Relaxed structures from a DFT study of Cu on Ga's site at the Ga core of the 30° Shockley partial in GaAs (F-43m)

They can include metastable forms and reference structures, such as a clean host or a free molecule. Learned potentials proposed many of the starting structures, and made any amorphous part.

The defect in the dipole's cell (As288CuGa287, charge -1, net moment 1 μB), relaxed in r2SCAN:
576
Lattice="21.4436 -19.6645 0.9696 20.3312 19.6645 -0.8532 0 0 16.0337" pbc="T T T"
As 12.494 9.429 -0.378
Ga 14.826 10.249 -0.254
Ga 28.724 10.22 -0.283
As 17.196 6.137 -0.19
As 24.153 6.12 -0.152
Ga 19.518 6.944 -0.155
Ga 26.46 6.933 -0.202
As 19.491 9.396 -0.168
As 26.428 9.385 -0.207
Ga 21.807 10.208 -0.159
As 14.848 12.715 -0.243
Ga 17.261 3.687 -0.122
Ga 24.22 3.666 -0.098
As 21.809 12.662 -0.123
Ga 17.187 13.499 -0.139
Ga 24.117 13.478 -0.149
As 24.14 15.933 -0.073
Ga 22.027 0.397 0.042
As 17.269 15.952 -0.038
Ga 19.592 16.78 -0.013
As 12.97 -0.454 0.141
Ga 15.214 0.418 0.051
Ga 26.864 -2.861 0.225
Ga 12.987 -2.916 0.288
As 31.658 -3.566 0.36
Ga 10.73 -6.306 0.473
Ga 31.636 -6.043 0.468
As 10.758 -3.896 0.478
As 8.394 -7.009 0.598
Ga 6.102 -2.9 0.723
Ga 34.032 -2.795 0.815
As 6.142 -0.424 0.862
Ga 3.903 0.445 0.971
As 41.228 -0.42 1.107
Ga 38.934 0.415 1.165
As 4.22 2.888 1.207
As 34.176 -0.356 1.294
Ga 6.58 3.693 1.267
As 6.638 6.15 1.367
Ga 34.489 3.749 1.525
As 34.525 6.191 1.549
Ga 8.983 6.942 1.551
Ga 11.332 10.271 1.604
As 11.427 2.815 1.68
As 32.19 2.994 1.687
As 13.688 6.141 1.712
Ga 29.908 6.994 1.681
As 29.891 9.434 1.7
As 9.584 -0.62 1.766
Ga 13.743 3.684 1.792
As 27.622 6.131 1.794
Ga 16.016 6.959 1.794
As 15.998 9.417 1.766
As 22.964 9.388 1.841
Ga 18.327 10.218 1.832
Ga 25.273 10.2 1.806
As 25.266 12.652 1.836
As 18.433 2.858 1.905
As 25.382 2.853 1.911
Ga 20.747 3.671 1.917
Ga 27.681 3.673 1.854
As 20.682 6.123 1.858
Ga 22.995 6.934 1.852
As 18.341 12.673 1.868
Ga 20.661 13.489 1.891
As 23.218 -0.421 2.046
As 30.049 -0.407 1.956
Ga 25.521 0.399 2.008
As 20.718 15.944 1.983
Ga 23.03 16.775 1.963
As 16.277 -0.413 2.111
Ga 11.766 0.402 2.074
Ga 18.576 0.409 2.066
As 18.732 -16.786 2.222
Ga 21.042 -15.957 2.184
As 21.041 -3.685 2.188
Ga 16.407 -2.866 2.216
Ga 23.356 -2.872 2.187
As 21.107 -13.501 2.256
Ga 16.498 -12.671 2.321
Ga 23.426 -12.682 2.263
As 16.501 -10.22 2.341
As 23.45 -10.225 2.288
Ga 18.81 -9.406 2.294
Ga 25.776 -9.409 2.327
As 18.788 -6.952 2.275
As 25.77 -6.953 2.299
Ga 21.1 -6.138 2.255
As 14.115 -3.703 2.308
As 28.06 -3.674 2.273
Ga 30.391 -2.823 2.295
Ga 14.155 -6.158 2.355
Ga 28.1 -6.13 2.364
Ga 9.558 -3.009 2.41
Ga 32.181 0.648 2.381
As 30.451 -10.248 2.474
Ga 11.876 -9.444 2.474
As 11.862 -6.999 2.5
As 32.796 -6.92 2.516
Ga 7.236 -6.202 2.618
Ga 35.141 -6.134 2.736
As 7.254 -3.756 2.672
Ga 7.495 0.418 2.749
As 35.194 -3.678 2.831
Ga 37.55 -2.889 2.939
As 2.836 -0.424 2.98
Ga 0.549 0.42 3.043
As 37.794 -0.434 3.156
Ga 35.508 0.362 3.262
As 7.795 2.832 3.26
As 35.617 2.854 3.478
Ga 10.169 3.595 3.606
As 10.164 6.079 3.589
Ga 33.379 6.986 3.574
As 12.495 9.414 3.638
Ga 31.085 3.841 3.701
As 31.05 6.258 3.689
Ga 12.493 6.941 3.692
Ga 28.738 10.221 3.725
As 14.926 2.859 3.84
As 28.842 2.856 3.846
As 17.19 6.129 3.814
Ga 26.467 6.944 3.804
As 19.492 9.394 3.837
As 26.433 9.396 3.8
Ga 14.829 10.228 3.763
Ga 21.809 10.21 3.848
As 14.848 12.687 3.786
As 21.918 2.853 3.932
Ga 17.253 3.675 3.887
Ga 24.222 3.668 3.909
As 24.16 6.122 3.855
Ga 19.513 6.94 3.853
As 21.82 12.666 3.882
Ga 17.181 13.49 3.876
Ga 24.133 13.486 3.858
As 24.187 15.946 3.934
Ga 22.063 0.402 4.041
Ga 28.919 0.373 3.983
As 17.235 15.945 3.978
Ga 19.562 16.773 3.999
As 19.766 -0.417 4.061
As 26.629 -0.424 4.055
Ga 15.056 0.414 4.084
As 22.184 -16.782 4.182
Ga 17.577 -15.966 4.244
Ga 24.511 -15.951 4.189
As 17.574 -3.689 4.216
As 24.533 -3.691 4.214
Ga 19.876 -2.869 4.182
Ga 26.857 -2.869 4.245
As 12.732 -0.433 4.197
As 17.639 -13.506 4.308
As 24.584 -13.496 4.271
Ga 19.948 -12.685 4.27
Ga 26.916 -12.68 4.33
As 19.964 -10.227 4.295
As 26.951 -10.219 4.347
Ga 22.281 -9.41 4.289
As 15.326 -6.965 4.344
As 22.265 -6.955 4.268
Ga 17.629 -6.142 4.28
Ga 24.588 -6.144 4.289
Ga 12.94 -2.882 4.301
As 13.049 -10.242 4.446
Ga 15.348 -9.414 4.357
As 29.301 -6.927 4.398
As 31.661 -3.579 4.39
Ga 29.287 -9.399 4.452
Ga 10.672 -6.144 4.492
Ga 31.636 -6.06 4.487
As 10.638 -3.663 4.503
As 8.385 -6.994 4.608
Ga 6.172 -2.901 4.725
As 6.417 -0.437 4.82
Ga 34.044 -2.848 4.853
Ga 4.088 0.417 4.944
Ga 32.257 0.642 4.867
As 41.153 -0.426 5.136
Ga 38.861 0.408 5.216
As 4.248 2.874 5.207
As 34.38 -0.436 5.295
Ga 6.595 3.681 5.261
As 6.646 6.142 5.364
Ga 34.511 3.742 5.504
As 32.227 2.969 5.65
As 34.534 6.186 5.557
Ga 8.986 6.938 5.553
Ga 11.33 10.265 5.616
As 11.384 2.789 5.712
As 13.676 6.118 5.727
Ga 29.905 6.998 5.72
As 29.89 9.437 5.721
Ga 13.722 3.656 5.811
Ga 27.674 3.676 5.834
As 27.618 6.134 5.803
Ga 16.011 6.937 5.803
As 16.001 9.391 5.775
As 22.961 9.386 5.849
Ga 18.327 10.208 5.838
Ga 25.27 10.195 5.815
As 18.437 2.86 5.911
As 25.376 2.852 5.92
Ga 20.75 3.671 5.924
As 20.682 6.123 5.865
Ga 22.995 6.933 5.857
As 25.259 12.646 5.851
As 18.348 12.662 5.871
Ga 20.665 13.486 5.894
As 30.242 -0.357 5.954
Ga 18.593 0.41 6.038
Ga 25.489 0.397 6.049
As 20.72 15.942 5.978
Ga 23.033 16.78 5.954
As 16.301 -0.419 6.058
As 23.194 -0.424 6.073
As 18.713 -16.791 6.235
Ga 21.028 -15.959 6.197
As 21.035 -3.687 6.2
Ga 16.409 -2.871 6.209
Ga 23.348 -2.875 6.196
As 21.099 -13.502 6.267
Ga 16.502 -12.672 6.329
Ga 23.418 -12.677 6.273
As 23.448 -10.221 6.297
Ga 18.809 -9.407 6.305
Ga 25.776 -9.404 6.339
As 18.785 -6.954 6.288
As 25.775 -6.947 6.308
Ga 14.16 -6.163 6.349
Ga 21.097 -6.14 6.267
As 14.118 -3.709 6.286
As 28.077 -3.658 6.281
Ga 30.413 -2.793 6.324
Ga 11.624 0.389 6.271
As 16.502 -10.221 6.354
As 11.865 -7.006 6.442
Ga 28.107 -6.119 6.377
As 30.451 -10.253 6.483
Ga 11.877 -9.449 6.45
As 32.79 -6.928 6.535
Ga 7.229 -6.215 6.637
Ga 9.524 -3.008 6.628
As 7.228 -3.774 6.719
Ga 35.135 -6.147 6.761
As 35.168 -3.695 6.883
As 2.869 -0.417 6.92
Ga 7.35 0.438 6.95
Ga 37.52 -2.891 6.967
Ga 0.574 0.416 7.003
As 37.704 -0.429 7.214
As 9.516 -0.614 7.257
As 7.757 2.857 7.288
Ga 35.404 0.42 7.371
As 35.595 2.885 7.501
Ga 10.147 3.611 7.628
As 10.154 6.088 7.601
Ga 33.374 6.98 7.583
As 12.493 9.412 7.648
Ga 31.09 3.714 7.692
As 31.071 6.17 7.688
Ga 12.488 6.943 7.701
Ga 28.724 10.219 7.736
As 14.947 2.856 7.849
As 28.814 2.877 7.846
As 17.195 6.136 7.827
Ga 26.458 6.933 7.814
As 19.489 9.395 7.849
As 26.427 9.385 7.81
Ga 14.834 10.211 7.767
As 14.864 12.659 7.784
Ga 29.015 0.43 7.933
As 21.912 2.85 7.942
Ga 17.261 3.686 7.895
Ga 24.219 3.667 7.919
As 24.151 6.12 7.865
Ga 19.517 6.944 7.862
Ga 21.806 10.207 7.858
As 21.807 12.661 7.894
Ga 17.188 13.486 7.875
Ga 24.115 13.477 7.868
As 24.14 15.931 7.944
As 26.704 -0.413 8.034
As 17.249 15.938 7.978
Ga 19.575 16.772 8.001
As 19.722 -0.416 8.078
Ga 15.214 0.418 8.068
Ga 22.025 0.397 8.059
As 22.188 -16.787 8.182
Ga 24.516 -15.956 8.187
As 17.558 -3.686 8.227
As 24.532 -3.686 8.216
Ga 19.863 -2.867 8.191
Ga 26.853 -2.864 8.244
As 12.969 -0.454 8.158
Ga 17.572 -15.972 8.264
As 17.635 -13.511 8.32
As 24.585 -13.501 8.27
Ga 19.944 -12.688 8.281
Ga 26.919 -12.692 8.332
As 19.965 -10.23 8.304
Ga 22.281 -9.411 8.299
As 22.267 -6.956 8.276
Ga 17.617 -6.141 8.291
Ga 24.588 -6.141 8.295
Ga 12.987 -2.916 8.306
As 26.949 -10.229 8.353
Ga 15.336 -9.416 8.367
As 15.311 -6.962 8.355
As 29.294 -6.934 8.41
As 31.637 -3.583 8.419
As 13.029 -10.23 8.456
Ga 29.283 -9.404 8.461
Ga 10.73 -6.307 8.491
Ga 31.627 -6.06 8.507
As 10.758 -3.897 8.496
As 8.393 -7.01 8.617
Ga 6.101 -2.9 8.739
Ga 34.016 -2.861 8.931
As 6.141 -0.425 8.879
Ga 3.901 0.443 8.988
As 41.214 -0.428 9.126
Ga 38.913 0.393 9.203
As 4.219 2.886 9.225
As 34.181 -0.409 9.338
Ga 6.579 3.691 9.284
As 6.635 6.148 9.384
Ga 34.489 3.717 9.551
As 34.527 6.168 9.569
Ga 8.98 6.94 9.569
Ga 11.327 10.274 9.623
As 11.427 2.814 9.698
As 32.19 2.965 9.707
As 13.689 6.138 9.733
Ga 29.91 6.987 9.698
As 29.892 9.429 9.717
As 9.584 -0.62 9.783
Ga 13.743 3.683 9.811
As 27.621 6.131 9.81
Ga 16.018 6.954 9.817
As 16.001 9.408 9.794
Ga 25.271 10.2 9.823
As 18.432 2.859 9.924
As 25.381 2.851 9.926
Ga 20.746 3.671 9.934
Ga 27.68 3.674 9.87
As 20.68 6.123 9.875
Ga 22.993 6.935 9.869
As 22.962 9.388 9.858
Ga 18.326 10.219 9.85
As 18.34 12.672 9.888
As 25.264 12.652 9.853
Ga 20.658 13.487 9.908
As 30.053 -0.429 9.986
Ga 25.52 0.396 10.024
As 20.712 15.942 9.995
Ga 23.025 16.774 9.977
As 16.276 -0.414 10.128
As 23.217 -0.422 10.061
Ga 11.766 0.401 10.091
Ga 18.575 0.41 10.083
As 18.721 -16.802 10.243
Ga 21.031 -15.966 10.203
As 21.038 -3.687 10.203
Ga 16.408 -2.867 10.233
Ga 23.352 -2.874 10.203
As 21.101 -13.509 10.274
Ga 16.494 -12.68 10.339
Ga 23.42 -12.688 10.281
As 23.444 -10.231 10.305
Ga 18.807 -9.41 10.311
Ga 25.769 -9.415 10.345
As 18.786 -6.956 10.291
As 25.76 -6.96 10.315
Ga 21.098 -6.14 10.272
As 14.116 -3.704 10.325
As 28.031 -3.681 10.281
As 16.499 -10.227 10.358
Ga 14.155 -6.159 10.372
Ga 28.086 -6.133 10.386
Ga 9.557 -3.009 10.427
Ga 30.364 -2.858 10.373
Ga 32.192 0.619 10.43
As 30.449 -10.252 10.493
Ga 11.876 -9.445 10.489
As 11.862 -7.001 10.516
As 32.799 -6.924 10.542
Ga 7.234 -6.202 10.635
Ga 35.152 -6.13 10.73
As 7.252 -3.756 10.689
Ga 7.494 0.418 10.765
As 35.143 -3.717 10.945
Ga 37.488 -2.938 10.959
As 2.833 -0.425 10.996
Ga 0.545 0.415 11.06
As 37.781 -0.473 11.189
Ga 35.485 0.29 11.345
As 7.796 2.832 11.277
As 35.607 2.813 11.511
Ga 10.169 3.596 11.623
As 10.165 6.081 11.606
Ga 33.379 6.981 11.586
Ga 31.085 3.827 11.717
As 31.052 6.248 11.704
Ga 12.493 6.948 11.71
As 12.495 9.42 11.655
Ga 28.737 10.22 11.74
As 17.19 6.13 11.838
Ga 26.466 6.944 11.82
As 26.433 9.397 11.816
Ga 14.827 10.24 11.786
As 14.845 12.697 11.801
As 14.926 2.859 11.859
As 21.917 2.852 11.948
As 28.836 2.857 11.861
Ga 17.253 3.676 11.908
Ga 24.222 3.667 11.925
As 24.16 6.122 11.871
Ga 19.513 6.942 11.872
As 19.491 9.396 11.857
Ga 21.808 10.211 11.867
As 21.818 12.668 11.901
Ga 17.175 13.497 11.897
Ga 24.13 13.487 11.875
As 24.184 15.947 11.949
Ga 28.913 0.375 11.994
As 17.234 15.949 11.995
Ga 19.556 16.77 12.012
As 19.765 -0.418 12.078
As 26.625 -0.428 12.07
Ga 15.056 0.414 12.102
Ga 22.062 0.401 12.057
As 22.182 -16.786 12.198
Ga 24.509 -15.952 12.205
As 17.575 -3.69 12.233
As 24.523 -3.694 12.231
Ga 19.877 -2.87 12.199
As 12.732 -0.433 12.215
Ga 17.562 -15.983 12.266
As 17.633 -13.518 12.326
As 24.582 -13.498 12.287
Ga 19.942 -12.692 12.287
Ga 26.914 -12.68 12.347
As 19.96 -10.233 12.312
Ga 22.277 -9.414 12.306
As 22.261 -6.959 12.285
Ga 17.629 -6.143 12.297
Ga 24.583 -6.147 12.306
Ga 12.94 -2.882 12.317
Ga 26.846 -2.875 12.26
As 26.949 -10.221 12.363
Ga 15.347 -9.416 12.373
As 15.326 -6.966 12.36
As 29.301 -6.925 12.409
As 31.718 -3.529 12.362
As 13.048 -10.246 12.46
Ga 29.283 -9.392 12.467
Ga 10.671 -6.143 12.507
Ga 31.62 -5.99 12.48
As 10.638 -3.662 12.519
As 8.385 -6.995 12.624
Ga 6.17 -2.901 12.741
As 6.418 -0.436 12.836
Cu 34.032 -2.848 12.866
Ga 32.27 0.624 12.935
Ga 4.09 0.418 12.958
As 41.155 -0.428 13.154
Ga 38.861 0.4 13.233
As 4.25 2.876 13.222
Ga 6.597 3.685 13.278
As 34.338 -0.521 13.381
As 6.649 6.146 13.38
Ga 34.505 3.746 13.518
As 34.532 6.19 13.571
Ga 8.99 6.948 13.568
Ga 11.333 10.3 13.623
As 11.385 2.791 13.729
As 32.223 2.968 13.676
As 13.677 6.123 13.744
Ga 29.905 6.998 13.732
As 29.89 9.437 13.735
Ga 13.723 3.659 13.828
Ga 27.672 3.678 13.85
As 27.617 6.135 13.819
Ga 16.009 6.946 13.825
As 15.998 9.404 13.798
Ga 25.271 10.196 13.832
As 18.438 2.859 13.929
As 25.375 2.852 13.936
Ga 20.751 3.671 13.941
As 20.683 6.123 13.882
Ga 22.996 6.933 13.874
As 22.962 9.386 13.866
Ga 18.326 10.214 13.858
As 25.259 12.646 13.868
As 18.345 12.667 13.892
Ga 20.663 13.488 13.913
As 30.224 -0.359 13.962
As 20.721 15.945 13.992
Ga 23.033 16.781 13.97
As 16.302 -0.419 14.075
As 23.192 -0.425 14.089
Ga 18.594 0.409 14.055
Ga 25.486 0.396 14.061
Ga 21.027 -15.959 14.212
As 21.036 -3.688 14.219
Ga 16.41 -2.872 14.226
Ga 23.349 -2.875 14.216
As 18.716 -16.795 14.25
As 21.1 -13.502 14.284
Ga 16.501 -12.671 14.344
Ga 23.418 -12.676 14.29
As 23.448 -10.221 14.314
Ga 18.809 -9.407 14.322
As 18.785 -6.953 14.305
As 25.775 -6.946 14.324
Ga 21.097 -6.141 14.284
As 14.118 -3.709 14.302
As 28.074 -3.655 14.294
Ga 30.421 -2.805 14.264
Ga 11.625 0.39 14.289
As 16.502 -10.22 14.37
Ga 25.776 -9.403 14.355
Ga 14.16 -6.162 14.365
Ga 28.106 -6.114 14.383
As 30.457 -10.24 14.495
Ga 11.876 -9.448 14.464
As 11.865 -7.005 14.457
As 32.794 -6.888 14.524
Ga 9.524 -3.007 14.644
Ga 7.229 -6.214 14.653
Ga 35.128 -6.053 14.743
As 7.227 -3.773 14.734
As 35.191 -3.579 14.815
As 2.874 -0.416 14.935
Ga 37.531 -2.871 14.992
Ga 0.582 0.42 15.014
Ga 7.351 0.439 14.966
As 37.702 -0.406 15.236
As 9.517 -0.613 15.274
Ga 35.394 0.469 15.337
As 7.759 2.859 15.305
As 35.603 2.919 15.519
Ga 10.148 3.616 15.644
As 10.156 6.095 15.616
Ga 33.371 6.991 15.594
Ga 31.085 3.729 15.704
As 31.068 6.182 15.705
Ga 12.49 6.954 15.715
Ga 29.003 0.433 15.93
As 14.948 2.857 15.865
As 28.813 2.881 15.862
As 26.699 -0.411 16.05
As 21.913 2.85 15.959
As 19.723 -0.416 16.096
As 22.193 -16.783 16.196
Ga 24.52 -15.953 16.202
As 17.559 -3.685 16.244
As 24.54 -3.684 16.238
Ga 19.864 -2.867 16.209
Ga 17.582 -15.958 16.275
As 17.64 -13.499 16.336
As 24.588 -13.497 16.286
Ga 19.949 -12.681 16.297
Ga 26.922 -12.688 16.348
As 19.968 -10.225 16.321
Ga 22.284 -9.407 16.316
As 22.271 -6.953 16.294
Ga 17.618 -6.139 16.308
Ga 24.593 -6.138 16.312
As 26.954 -10.224 16.369
Ga 15.336 -9.413 16.383
As 15.311 -6.96 16.372
As 29.302 -6.924 16.419
As 13.028 -10.222 16.47
Ga 29.288 -9.395 16.473
